Relaxed surfaces of OsP8F24Pt (R3m)

Miller indices refer to the conventional cell with roughly a = 11.9 Å, c = 13.4 Å. A slab's termination, or an adsorbate's site, needn't be the most stable one. Unless it was free, the lattice is the bulk crystal's, which may come from another functional.

A (02-21) slab (72 F, 3 Os, 24 P and 3 Pt atoms), relaxed in r2SCAN+rVV10 with the first 51 atoms held:
102
Lattice="11.5895 0 0 -5.7948 9.3957 0 0 0 30.893" pbc="T T F"
F 0 6.907 11.879
F -1.177 4.87 11.951
F 1.177 4.87 11.951
F 0 2.166 12.17
Os 5.795 8.37 12.397
F -2.695 7.24 12.455
F 2.695 7.24 12.455
P 0 5.575 12.684
P 0 0.972 13.158
P -3.866 7.764 13.358
P 3.866 7.764 13.358
F 4.64 1.954 13.996
F 6.95 1.954 13.996
F 1.168 1.446 14.061
F 10.421 1.446 14.061
F -3.033 8.737 14.244
F 3.033 8.737 14.244
F -3.85 6.527 14.324
F 3.85 6.527 14.324
F 2.768 3.889 14.526
F 8.822 3.889 14.526
F 5.795 3.956 14.463
F 0 8.861 14.721
P 5.795 2.469 14.926
Pt 0 5.58 14.914
P -1.804 4.463 15.603
P 1.804 4.463 15.603
P 0 7.63 15.696
F -1.591 3.163 16.43
F 1.591 3.163 16.43
F -2.865 5.14 16.517
F 2.865 5.14 16.517
F 0 0.422 16.569
F -4.618 7.781 16.64
F 4.618 7.781 16.64
F -1.168 8.141 16.612
F 1.168 8.141 16.612
F 5.795 5.077 16.859
F 2.695 0.755 17.144
F 8.895 0.755 17.144
Os 5.795 1.885 17.087
P 5.795 8.486 17.373
P 5.795 3.883 17.848
P 3.866 1.279 18.048
P 7.724 1.279 18.048
F 4.627 4.357 18.75
F 6.963 4.357 18.75
F 3.033 2.252 18.933
F 8.557 2.252 18.933
F 3.85 0.042 19.014
F 7.74 0.042 19.014
F 4.618 2.705 7.098
F 6.971 2.705 7.098
F 5.795 4.718 7.432
P 5.795 3.253 7.954
F -4.64 8.482 9.326
F 4.64 8.482 9.326
F 3.024 1.258 9.588
F 8.566 1.258 9.588
F 0 1.096 9.782
Pt 5.795 2.906 10.157
P 5.795 9.009 10.248
P 3.977 1.737 10.72
P 7.613 1.737 10.72
F 5.795 6.257 10.931
P 5.795 4.713 11.406
F 4.161 0.381 11.455
F 7.428 0.381 11.455
F 2.912 2.369 11.66
F 8.677 2.369 11.66
F 4.597 4.9 12.376
F 6.993 4.9 12.376
F -1.164 4.719 19.062
F 1.164 4.719 19.062
F -2.976 6.806 19.152
F 2.976 6.806 19.152
F 0 6.761 19.296
Pt 5.795 8.421 19.588
F 0 2.314 19.755
P 0 5.323 19.903
P -3.994 7.298 20.224
P 3.994 7.298 20.224
P 0 0.994 20.591
F 4.222 5.942 20.95
F 7.367 5.942 20.95
F -2.977 7.914 21.232
F 2.977 7.914 21.232
F 2.664 3.682 21.445
F 8.925 3.682 21.445
F 1.175 1.343 21.549
F 10.415 1.343 21.549
Os 0 5.44 22.151
P -1.911 4.471 22.558
P 1.911 4.471 22.558
F -3.147 5.135 23.252
F 3.147 5.135 23.252
F -1.77 3.303 23.587
F 1.77 3.303 23.587
F 0 7.984 23.985
P 0 6.438 24.139
F -1.166 6.296 25.157
F 1.166 6.296 25.157

A (11-20) slab (48 F, 2 Os, 16 P and 2 Pt atoms), relaxed in r2SCAN+rVV10:
68
Lattice="8.0027 0 0 -0.7784 11.0115 0 0 0 26.3751" pbc="T T F"
F 6.32 10.354 7.157
F 2.513 6.801 7.323
F 2.543 4.453 7.42
F 6.536 1.47 7.908
P 2.402 5.67 8.379
F 4.349 10.622 8.379
P 6.633 0.027 8.487
F 5.324 7.911 8.472
F 0.859 5.636 8.551
F 0.761 2.368 9.112
F 4.45 2.713 9.141
F 1.055 8.466 9.154
P 5.238 7.258 9.886
F 6.377 3.741 10.022
F 6.731 6.838 10.018
P 4.835 3.754 10.229
Pt 3.721 5.684 10.186
P 0.81 1.465 10.378
P 0.693 9.34 10.415
Os 6.895 10.656 10.434
F 2.356 1.423 10.513
F 2.13 9.894 10.649
F 5.419 8.665 10.686
F 0.548 2.569 11.436
F 0.744 8.155 11.441
F 4.75 2.821 11.469
F 0.828 5.472 11.68
P 2.353 5.578 11.964
F 5.105 0.101 12.423
P 6.676 0.104 12.372
F 6.445 4.585 12.819
F 2.486 4.314 12.861
F 2.312 6.656 13.08
F 6.916 1.409 13.189
F 6.527 6.915 13.187
F 2.702 1.15 13.295
F 2.097 9.82 13.514
F 6.056 10.091 13.556
F 4.716 5.607 13.953
P 6.287 5.61 14.003
P 2.742 0.072 14.411
F 0.439 10.978 14.695
F 1.134 2.649 14.934
F 0.159 8.075 14.939
F 4.361 8.327 14.906
F 5.808 3.159 15.689
F 2.52 4.389 15.726
Os 7.285 5.151 15.941
F 1.967 6.928 15.862
P 1.082 3.834 15.96
P 0.421 6.971 15.998
P 4.446 9.26 16.146
Pt 4.11 0.178 16.189
F 7.12 1.332 16.357
F 5.987 9.247 16.353
P 5.627 1.752 16.489
F 1.444 2.96 17.221
F 4.061 8.219 17.234
F 0.372 7.874 17.263
F 1.248 0.13 17.824
F 5.713 2.405 17.903
P 6.244 5.533 17.889
P 2.791 0.164 17.996
F 4.738 5.116 17.996
F 6.147 6.976 18.467
F 2.153 9.959 18.955
F 2.902 1.296 19.052
F 6.709 4.849 19.218

A (02-21) slab (72 F, 3 Os, 24 P and 3 Pt atoms), relaxed in r2SCAN+rVV10 with the first 39 atoms held:
102
Lattice="11.5895 0 0 -5.7948 9.3957 0 0 0 28.7766" pbc="T T F"
F -1.168 7.931 11.944
F 1.168 7.931 11.944
F -4.64 8.439 11.879
F 4.64 8.439 11.879
F -2.762 5.826 12.127
F 2.762 5.826 12.127
F 0 1.045 12.346
F 3.027 0.978 12.409
F 8.562 0.978 12.409
F 5.795 5.95 12.605
Pt 5.795 2.669 12.798
P 5.795 8.954 12.809
P 3.991 1.552 13.487
P 7.598 1.552 13.487
P 5.795 4.719 13.579
F 4.204 0.252 14.314
F 7.386 0.252 14.314
F 2.93 2.229 14.4
F 8.66 2.229 14.4
F -1.177 4.87 14.524
F 1.177 4.87 14.524
F 4.627 5.23 14.495
F 6.963 5.23 14.495
F 0 6.907 14.453
F 0 2.166 14.743
F -2.695 7.24 15.028
F 2.695 7.24 15.028
Os 5.795 8.37 14.97
P 0 5.575 15.257
P 0 0.972 15.731
P -3.866 7.764 15.931
P 3.866 7.764 15.931
F 1.168 1.446 16.634
F 10.421 1.446 16.634
F -3.033 8.737 16.817
F 3.033 8.737 16.817
F -3.85 6.527 16.897
F 3.85 6.527 16.897
F 5.795 3.956 17.036
F 0 2.727 7.071
F -1.158 5.609 7.182
F 1.158 5.609 7.182
F -3.133 7.887 7.513
F 3.133 7.887 7.513
F 0 7.603 7.682
P 0 6.109 8.115
P 0 2.085 8.485
Pt 5.795 9.319 8.672
P -3.891 8.21 8.831
P 3.891 8.21 8.831
F -1.145 2.966 9.124
F 1.145 2.966 9.124
F -3.865 6.792 9.47
F 3.865 6.792 9.47
F -2.718 8.822 9.648
F 2.718 8.822 9.648
F 4.619 1.975 9.816
F 6.97 1.975 9.816
F 5.795 4.017 9.782
F 0 8.685 10.074
F 3.116 4.36 10.33
F 8.473 4.36 10.33
Os 0 5.483 10.262
P 5.795 2.673 10.56
P 0 7.47 11.038
P -1.929 4.87 11.222
P 1.929 4.87 11.222
F -1.933 3.608 12.159
F 1.933 3.608 12.159
F 4.632 1.903 16.825
F 6.957 1.903 16.825
F 2.815 3.928 17.083
F 8.775 3.928 17.083
Pt 0 5.563 17.471
F 0 8.863 17.533
P 5.795 2.522 17.655
P -1.787 4.439 18.137
P 1.787 4.439 18.137
P 0 7.566 18.405
F 0 0.267 18.94
F -1.529 3.088 18.863
F 1.529 3.088 18.863
F -2.798 5.048 19.156
F 2.798 5.048 19.156
F 3.123 0.887 19.296
F 8.466 0.887 19.296
F -1.175 7.944 19.353
F 1.175 7.944 19.353
F -4.612 7.687 19.477
F 4.612 7.687 19.477
Os 5.795 2.691 19.901
P 5.795 8.55 20.058
P 3.913 1.697 20.371
P 7.677 1.697 20.371
F 2.697 2.335 21.123
F 8.893 2.335 21.123
F 4.117 0.528 21.391
F 7.473 0.528 21.391
F 5.795 5.361 21.504
P 5.795 3.832 21.805
F 4.629 3.792 22.832
F 6.961 3.792 22.832

A (10-10) slab (96 F, 4 Os, 32 P and 4 Pt atoms), relaxed in r2SCAN+rVV10 with the first 62 atoms held:
136
Lattice="11.5895 0 0 0 13.1698 0 0 0 30.182" pbc="T T F"
P 1.929 5.002 11.879
P 9.661 5.002 11.879
F 4.618 8.208 12.163
F 6.972 8.208 12.163
F 1.168 1.876 12.318
F 10.421 1.876 12.318
F 1.168 7.882 12.318
F 10.421 7.882 12.318
F 3.1 5.814 12.536
F 8.489 5.814 12.536
F 2.768 12.598 12.753
F 5.795 12.557 12.836
F 8.822 12.598 12.753
P 0 2.641 12.992
Os 0 4.778 12.992
F 5.795 6.33 12.955
P 0 8.685 12.992
Pt 0 10.879 12.992
F 3.85 10.204 13.881
F 7.74 10.204 13.881
F 4.204 3.818 14.061
F 7.386 3.818 14.061
F 0 1.876 14.341
F 0 7.882 14.341
F 2.93 1.94 14.684
F 8.66 1.94 14.684
F 3.033 8.167 14.743
F 8.557 8.167 14.743
P 0 11.677 15.075
P 0 5.002 15.22
P 3.866 9.392 15.224
P 7.724 9.392 15.224
P 3.991 2.897 15.297
P 7.598 2.897 15.297
F 1.177 12.598 15.509
F 10.413 12.598 15.509
F 4.627 6.266 15.664
F 6.963 6.266 15.664
F 4.627 12.272 15.664
F 6.963 12.272 15.664
F 1.155 5.814 15.905
F 10.434 5.814 15.905
F 2.695 10.204 15.882
F 8.895 10.204 15.882
F 3.027 3.818 16.099
F 8.562 3.818 16.099
F 0 3.777 16.182
Pt 5.795 2.099 16.338
P 5.795 7.031 16.338
Os 5.795 9.168 16.338
F 0 10.72 16.301
P 5.795 13.075 16.338
F 1.945 1.424 17.227
F 9.644 1.424 17.227
F 1.591 8.208 17.406
F 9.999 8.208 17.406
F 5.795 6.266 17.687
F 5.795 12.272 17.687
F 2.865 6.33 18.029
F 8.724 6.33 18.029
F 2.762 12.557 18.089
F 8.828 12.557 18.089
F 4.63 11.03 7.162
F 6.96 11.03 7.162
F 4.22 8.129 7.259
F 7.37 8.129 7.259
F 4.019 1.224 7.588
F 7.571 1.224 7.588
F 2.963 6.286 7.978
F 8.626 6.286 7.978
P 5.795 11.286 8.155
F 2.689 12.72 8.469
F 8.901 12.72 8.469
P 4.001 7.29 8.555
P 7.589 7.29 8.555
F 4.62 3.598 8.846
F 6.97 3.598 8.846
P 3.874 0.456 8.941
P 7.715 0.456 8.941
F 5.795 9.905 8.886
F 3.015 8.26 9.275
F 8.575 8.26 9.275
P 5.795 4.326 9.563
Pt 5.795 6.528 9.633
F 3.057 1.53 9.716
F 8.533 1.53 9.716
Os 5.795 12.888 9.674
F 1.948 5.787 10.521
F 9.641 5.787 10.521
F 1.483 12.69 10.788
F 10.107 12.69 10.788
F 5.795 3.486 10.883
F 2.807 10.792 11.234
F 8.782 10.792 11.234
F 2.76 3.77 11.421
F 8.829 3.77 11.421
P 5.795 7.285 11.719
P 5.795 0.54 11.778
P 1.775 11.707 11.954
P 9.814 11.707 11.954
F 4.632 1.393 12.365
F 6.958 1.393 12.365
P 5.795 2.926 18.416
F 1.195 3.658 18.511
F 10.395 3.658 18.511
P 1.92 0.612 18.574
P 9.669 0.612 18.574
P 1.794 7.277 18.636
P 9.795 7.277 18.636
P 5.795 9.412 18.574
F 4.618 3.853 18.841
F 6.971 3.853 18.841
F 1.168 10.653 18.935
F 10.421 10.653 18.935
F 3.093 1.42 19.24
F 8.497 1.42 19.24
P 0 4.241 19.322
F 4.637 10.214 19.258
F 6.952 10.214 19.258
F 2.744 8.189 19.463
F 5.795 8.174 19.517
F 8.845 8.189 19.463
F 5.795 1.976 19.642
P 0 11.404 19.627
Os 0 0.375 19.702
Pt 0 6.423 19.654
F 0 3.043 20.396
F 0 10.589 20.95
P 0 7.085 21.787
P 0 0.49 21.942
F 1.177 7.958 22.307
F 10.413 7.958 22.307
F 1.158 1.274 22.647
F 10.431 1.274 22.647
F 0 12.398 22.846
F 0 6.007 22.906

A (10-14) slab (96 F, 4 Os, 32 P and 4 Pt atoms), relaxed in r2SCAN+rVV10 with the first 67 atoms held:
136
Lattice="11.5895 0 0 0 14.0841 0 0 0 29.3766" pbc="T T F"
P 1.929 0.017 11.641
P 9.661 0.017 11.641
F 4.627 4.008 11.62
F 6.963 4.008 11.62
P 1.804 7.156 11.578
P 9.786 7.156 11.578
F 1.177 10.823 11.813
F 10.413 10.823 11.813
F 1.155 4.096 12.125
F 10.434 4.096 12.125
Os 0 1.006 12.201
F 4.627 10.869 12.171
F 6.963 10.869 12.171
F 5.795 5.93 12.251
F 2.865 6.275 12.297
F 8.724 6.275 12.297
P 0 10.124 12.552
P 0 3.192 12.683
Pt 0 7.897 12.662
F 2.762 13.263 12.655
F 8.828 13.263 12.655
F 5.795 12.791 12.801
F 4.204 1.721 13.447
F 7.386 1.721 13.447
F 3.85 8.531 13.58
F 7.74 8.531 13.58
F 0 10.991 13.844
F 0 3.724 14.146
F 3.027 3.658 14.082
F 8.562 3.658 14.082
P 0 0.339 14.232
F 2.695 10.432 14.203
F 8.895 10.432 14.203
P 3.991 2.609 14.707
P 7.598 2.609 14.707
P 0 7.213 14.746
F 1.168 13.544 14.748
F 10.421 13.544 14.748
P 3.866 9.554 14.77
P 7.724 9.554 14.77
F 4.618 6.276 14.941
F 6.972 6.276 14.941
F 1.168 6.322 15.299
F 10.421 6.322 15.299
Os 5.795 10.542 15.33
F 4.64 13.633 15.253
F 6.95 13.633 15.253
F 0 1.383 15.379
F 2.93 1.728 15.426
F 8.66 1.728 15.426
P 5.795 5.577 15.68
Pt 5.795 3.349 15.79
F 3.033 8.715 15.784
F 8.557 8.715 15.784
P 5.795 12.728 15.811
F 0 8.244 15.93
F 1.591 11.258 16.575
F 9.999 11.258 16.575
F 1.945 3.984 16.708
F 9.644 3.984 16.708
F 5.795 6.443 16.973
F 2.768 13.195 17.211
F 8.822 13.195 17.211
F 3.1 5.885 17.332
F 8.489 5.885 17.332
F 5.795 13.261 17.275
P 5.795 2.666 17.875
F 4.628 7.839 6.67
F 6.961 7.839 6.67
F 4.059 4.125 7.102
F 7.53 4.125 7.102
F 4.236 10.861 7.138
F 7.354 10.861 7.138
P 5.795 7.513 7.642
F 2.681 5.837 7.849
F 8.908 5.837 7.849
F 2.958 12.685 7.871
F 8.631 12.685 7.871
P 3.888 5.001 8.387
P 7.701 5.001 8.387
P 4.004 11.684 8.44
P 7.586 11.684 8.44
F 5.795 8.84 8.469
F 4.622 1.303 8.638
F 6.967 1.303 8.638
Os 5.795 5.812 9.074
F 3.092 3.955 9.227
F 8.498 3.955 9.227
F 3.034 10.701 9.155
F 8.555 10.701 9.155
P 5.795 0.607 9.39
Pt 5.795 12.459 9.527
F 1.573 6.257 10.328
F 10.016 6.257 10.328
F 1.934 13.081 10.447
F 9.655 13.081 10.447
F 5.795 1.487 10.671
F 2.773 8.185 10.921
F 8.817 8.185 10.921
F 3.087 0.897 11.053
F 8.502 0.897 11.053
P 5.795 4.883 11.109
P 5.795 11.765 11.618
P 5.795 9.867 17.362
P 1.797 12.15 17.836
P 9.793 12.15 17.836
P 1.931 5.004 17.898
P 9.659 5.004 17.898
F 4.625 8.99 17.867
F 6.965 8.99 17.867
F 1.178 1.761 18.229
F 10.412 1.761 18.229
F 4.618 1.78 18.388
F 6.972 1.78 18.388
Os 0 5.984 18.457
F 1.16 9.08 18.454
F 10.429 9.08 18.454
F 5.795 10.913 18.502
F 2.873 11.283 18.557
F 8.716 11.283 18.557
P 0 1.006 18.915
F 2.77 4.172 18.909
F 8.82 4.172 18.909
Pt 0 12.874 18.92
F 5.795 3.715 19.027
P 0 8.159 18.977
F 0 1.793 20.263
P 0 5.284 20.478
F 0 8.65 20.453
F 1.17 4.404 20.98
F 10.419 4.404 20.98
P 0 12.114 21.01
F 1.178 11.221 21.496
F 10.411 11.221 21.496
F 0 6.314 21.634
F 0 13.136 22.186

A (12-32) slab (96 F, 4 Os, 32 P and 4 Pt atoms), relaxed in r2SCAN+rVV10 with the first 65 atoms held:
136
Lattice="11.039 0 0 -0.5643 14.0728 0 0 0 30.0922" pbc="T T F"
F 7.376 1.628 12.119
F 1.279 8.655 12.089
F 2.022 1.818 12.378
F 4.198 8.425 12.501
F 7.012 8.93 12.466
F 4.747 1.084 12.684
F 0.053 10.529 12.752
F 8.39 3.601 12.908
F 0.796 3.692 13.041
F 8.464 10.706 13.008
Os 4.082 4.151 13.707
F 9.703 13.589 13.764
P 4.181 9.124 13.891
Pt 4.185 11.354 13.949
P 4.579 1.983 13.96
F 9.718 6.273 13.983
F 6.799 5.806 14.051
F 1.293 12.867 14.071
F 6.978 13.042 14.34
F 9.054 1.37 14.419
F 1.493 6.06 14.442
F 2.963 8.376 14.504
F 3.535 1.036 14.649
F -0.205 8.25 14.606
F 5.315 8.303 14.57
F 5.845 1.501 14.729
F 8.482 8.162 14.651
P 5.782 4.886 14.774
F 0.325 1.278 14.882
P 2.288 12.019 14.914
P 5.93 12.108 15.044
P 10.098 0.388 15.059
P 2.554 5.079 15.054
P 9.701 7.322 15.132
F 6.799 3.882 15.376
F 1.293 10.929 15.406
F 6.978 11.118 15.665
F 9.718 3.653 15.788
F 1.493 4.158 15.753
F 5.572 5.757 16.039
F 9.703 10.385 15.971
F 2.306 12.901 16.195
F 2.945 5.934 16.295
F 5.751 12.993 16.328
Os 9.037 13.451 16.994
F 4.183 8.816 17.051
P 9.701 4.352 17.178
Pt 9.705 6.582 17.236
P 9.534 11.284 17.247
F 1.279 1.034 17.338
F 4.198 1.501 17.271
F 6.812 8.095 17.358
F 1.458 8.27 17.627
F 7.012 1.288 17.729
F 2.97 10.67 17.707
F 8.482 3.603 17.791
F 2.963 3.39 17.938
F 5.315 3.477 17.893
F 10.834 3.53 17.857
F 8.49 10.336 17.937
F -0.239 10.801 18.016
P 7.807 7.247 18.201
F 5.28 10.578 18.169
P 8.073 0.306 18.341
P 0.411 7.336 18.331
F 10.325 9.469 7.345
F 10.431 1.966 7.377
F -0.203 7.207 7.777
F 9.077 3.747 8.104
F 0.384 3.927 8.223
F 1.3 8.872 8.429
P -0.222 8.574 8.517
P 10.297 2.921 8.6
F 9.809 13.203 9.172
F 7.768 6.26 9.462
F 9.941 5.775 10.166
P 8.855 6.886 10.399
Os 9.638 8.922 10.38
F 4.747 4.426 10.455
P 9.775 13.907 10.565
Pt 10.269 2.056 10.655
F 4.288 11.062 10.686
F 7.389 3.572 10.786
F 1.445 10.603 10.841
F 2.009 3.731 11.044
F 7.173 10.776 11.021
F 3.362 6.134 11.178
F 8.614 13.079 11.19
F -0.066 13.153 11.212
F 3.048 12.964 11.305
F 5.405 13.009 11.382
P 0.315 9.712 11.461
P 8.373 2.713 11.632
F 5.673 6.229 11.65
F 8.302 6.346 11.747
P 0.971 2.803 11.764
P 4.492 5.227 11.777
P 8.11 9.799 11.787
P 4.227 12.103 11.843
P 0.269 0.106 18.059
P 4.18 2.548 18.428
P 4.015 9.688 18.352
F 6.818 6.143 18.675
F 0.721 13.172 18.653
F 1.454 6.364 18.984
F 6.469 13.467 19.078
F 3.67 12.908 19.214
F 0.062 0.967 19.33
F 4.078 5.583 19.404
F 7.819 8.104 19.498
F 8.488 1.176 19.562
F 0.196 8.229 19.599
Os 3.539 8.683 20.286
Pt 4.18 1.837 20.528
P 4.114 6.555 20.636
F 6.198 10.438 20.614
P 3.615 13.693 20.56
F 6.966 3.538 20.73
F 1.346 3.479 20.776
F 0.885 10.555 20.992
F 5.504 6.146 21.205
F 2.391 12.958 21.187
P 5.219 9.485 21.341
F 4.734 12.911 21.314
P 2.315 2.523 21.534
P 5.979 2.652 21.549
F 3.254 5.629 21.57
P 1.962 9.601 21.609
F 1.271 1.447 21.961
F 6.266 8.523 21.954
F 7.02 1.67 22.164
F 0.944 8.669 22.347
F 4.971 10.346 22.604
F 5.808 3.588 22.781
F 2.365 10.483 22.823
F 2.39 3.291 22.884

A (01-12) slab (48 F, 2 Os, 16 P and 2 Pt atoms), relaxed in r2SCAN+rVV10 with the first 24 atoms held:
68
Lattice="8.0027 0 0 0 11.5895 0 0 0 25.6305" pbc="T T F"
F 1.98 2.93 11.099
F 1.98 8.66 11.099
F 1.728 0 11.34
P 0.181 0 11.441
F 6.227 2.762 11.365
F 6.227 8.828 11.365
F 6.047 5.795 11.825
P 4.479 5.795 11.893
F 0.037 1.168 12.45
F 0.037 10.421 12.45
F 4.048 1.177 12.747
F 0.487 4.64 12.696
F 0.487 6.95 12.696
F 4.048 10.413 12.747
F 4.356 4.627 12.935
F 4.356 6.963 12.935
P 4.19 0 13.755
P 0.359 5.795 13.751
F 5.74 0 13.883
F 1.835 5.795 14.247
F 1.744 2.768 14.259
F 1.744 8.822 14.259
F 5.673 2.695 14.544
F 5.673 8.895 14.544
F 6.94 0 6.442
F 4.999 1.168 7.117
F 4.999 10.422 7.117
F 4.368 4.62 7.2
F 4.368 6.969 7.2
P 5.904 0 7.601
P 4.546 5.795 8.208
F 6.096 5.795 8.287
F 2.079 3.027 8.752
F 2.079 8.563 8.752
F 6.07 3.186 9.052
F 6.07 8.403 9.052
Os 6.861 0 9.628
F 0.423 4.228 9.9
F 0.423 7.361 9.9
P 5.993 1.968 10.04
P 1.961 3.996 9.969
Pt 3.277 5.795 10.049
P 1.961 7.593 9.969
P 5.993 9.622 10.04
F 4.428 1.933 10.094
F 4.428 9.657 10.094
Os 6.633 5.795 15.16
F 0.042 1.559 15.353
F 0.042 10.031 15.353
P 1.581 1.786 15.461
P 1.581 9.803 15.461
Pt 2.893 0 15.553
P 5.601 3.856 15.6
P 5.601 7.734 15.6
F 4.036 3.825 15.738
F 4.036 7.764 15.738
F 1.549 2.842 16.608
F 1.549 8.747 16.608
F 1.364 5.795 16.825
F 5.932 3.012 16.864
P 7.825 5.795 16.939
F 5.932 8.577 16.864
F 5.721 0 17.2
P 4.173 0 17.372
F 7.677 4.629 17.947
F 7.677 6.96 17.947
F 4.06 1.176 18.387
F 4.06 10.414 18.387

A (13-41) slab (120 F, 5 Os, 40 P and 5 Pt atoms), relaxed in r2SCAN+rVV10 with the first 102 atoms held:
170
Lattice="11.039 0 0 6.6481 16.9847 0 0 0 32.2211" pbc="T T F"
F 5.876 7.916 11.575
P 7.475 12.438 12.003
P 5.708 6.454 12.123
P 15.286 12.119 12.119
F 8.505 8.325 12.244
F 3.151 8.026 12.362
F 4.092 2.25 12.481
F 7.265 10.994 12.527
F 17.479 16.747 12.508
F 0.924 2.293 12.637
F 6.443 2.271 12.577
F 4.638 10.702 12.633
F 9.611 2.338 12.724
Pt 11.398 9.628 13.023
P 6.272 15.274 13.025
F 8.492 12.906 13.076
F 14.224 12.463 13.223
F 10.847 4.264 13.277
P 9.5 8.526 13.423
P 13.143 8.378 13.476
F 11.411 12.853 13.545
P 10.829 2.743 13.603
F 7.927 4.605 13.603
F 2.621 4.171 13.775
F 10.747 15.507 13.756
F 7.538 15.22 13.931
F 12.964 6.912 14.009
F 9.519 7.064 13.953
F 16.267 15.645 14.137
F 13.057 15.313 14.186
F 5.312 0.412 14.299
Os 5.211 6.152 14.284
P 11.394 11.477 14.27
F 8.505 9.128 14.456
F 14.19 8.823 14.558
P 6.911 4.934 14.726
P 3.683 4.615 14.842
P 11.791 15.935 14.846
F 7.941 0.821 14.967
F 2.587 0.522 15.085
F 5.876 9.243 15.232
F 10.175 11.731 15.204
F 6.701 3.49 15.25
F 12.527 11.752 15.3
F 4.073 3.198 15.357
F 4.656 11.819 15.448
F 7.007 11.774 15.361
Pt 10.833 2.124 15.746
P 5.708 7.77 15.749
F 7.927 5.402 15.8
F 2.621 4.959 15.946
F 5.891 13.745 16.001
P 8.936 1.022 16.146
P 1.539 0.874 16.2
F 10.847 5.349 16.268
P 5.874 12.223 16.327
F 14.011 14.085 16.327
F 10.183 8.003 16.479
F 8.705 13.652 16.498
F 6.973 7.717 16.655
F 8.009 16.393 16.732
F 15.603 16.545 16.677
F 12.493 7.809 16.909
F 4.663 8.141 16.861
P 10.829 3.973 16.994
F 11.395 9.893 17.022
Os 11.294 15.633 17.008
F 7.941 1.624 17.18
F 2.587 1.319 17.281
P 12.995 14.415 17.45
P 11.227 8.431 17.57
P 9.766 14.096 17.566
F 14.025 10.302 17.691
F 8.671 10.003 17.809
F 9.611 4.227 17.928
F 5.312 1.739 17.955
F 11.963 4.248 18.024
F 12.785 12.971 17.974
F 6.443 4.27 18.084
F 10.157 12.679 18.08
F 4.092 4.315 18.171
P 5.143 0.267 18.472
Pt 5.878 11.605 18.47
F 14.011 14.883 18.523
F 5.327 6.241 18.725
F 8.705 14.44 18.67
P 7.623 10.355 18.924
P 15.02 10.503 18.87
F 5.891 14.83 18.992
P 5.31 4.72 19.05
F 13.447 6.582 19.05
F 9.618 0.499 19.203
F 8.141 6.148 19.222
F 6.409 0.213 19.378
F 3.999 9.041 19.401
F 7.444 8.889 19.456
F 0.889 0.305 19.633
F 4.099 0.637 19.584
Os 10.73 8.129 19.731
P 5.874 13.454 19.717
F 14.025 11.105 19.903
F 8.671 10.8 20.005
F 4.415 0.443 7.249
F 13.369 16.972 7.393
F 5.902 2.139 7.909
P 5.597 0.651 8.238
F 5.782 12.756 8.359
F 16.67 15.076 8.654
F 7.708 13.929 8.886
F 13.819 14.565 9.342
P 6.237 13.838 9.396
F 8.893 16.33 9.622
F 12.498 9.672 9.922
F 10.151 9.77 10.008
Pt 5.333 0.029 10.367
F 11.416 11.702 10.459
P 13.386 15.32 10.635
F 5.336 3.25 10.754
P 9.95 16.191 10.753
P 11.379 10.2 10.863
F 8.484 12.099 10.871
F 4.678 6.008 11.029
F 14.237 11.641 11.047
F 9.755 14.682 11.078
F 14.878 15.313 11.279
F 12.866 14.099 11.441
F 6.982 5.83 11.485
P 5.317 1.926 11.571
Os 5.758 13.666 11.566
F 9.114 16.801 11.909
F 10.769 2.343 20.011
P 12.416 6.893 20.164
P 10.638 0.829 20.343
P 9.22 6.571 20.282
F 2.402 2.793 20.462
F 15.648 13.677 20.59
F 8.051 2.483 20.675
F 9.622 5.142 20.748
F 12.197 5.441 20.657
F 11.317 11.226 20.743
F 6.955 13.737 20.8
Pt 5.283 4.179 21.199
P 11.238 9.737 21.222
F 13.421 7.331 21.261
F 8.188 6.873 21.427
F 14.283 15.949 21.537
P 3.39 3.115 21.624
F 5.37 7.429 21.742
P 6.994 2.897 21.753
F 12.567 9.687 22.024
F 6.696 1.475 22.31
F 3.389 1.71 22.3
Os 10.632 0.005 22.444
P 5.295 6.034 22.432
F 10.273 10.013 22.423
F 2.389 3.825 22.58
P 15.383 15.914 22.641
F 10.741 3.249 22.774
F 7.984 3.363 22.86
F 15.232 14.415 23.07
F 4.071 6.309 23.354
P 10.946 1.884 23.493
F 6.411 6.238 23.496
F 8.296 14.914 23.525
F 14.525 16.487 23.814
P 7.169 15.825 24.087
F 1.163 2.248 24.349
F 9.91 2.095 24.645
F 6.408 14.769 24.935
F 7.953 16.485 25.254
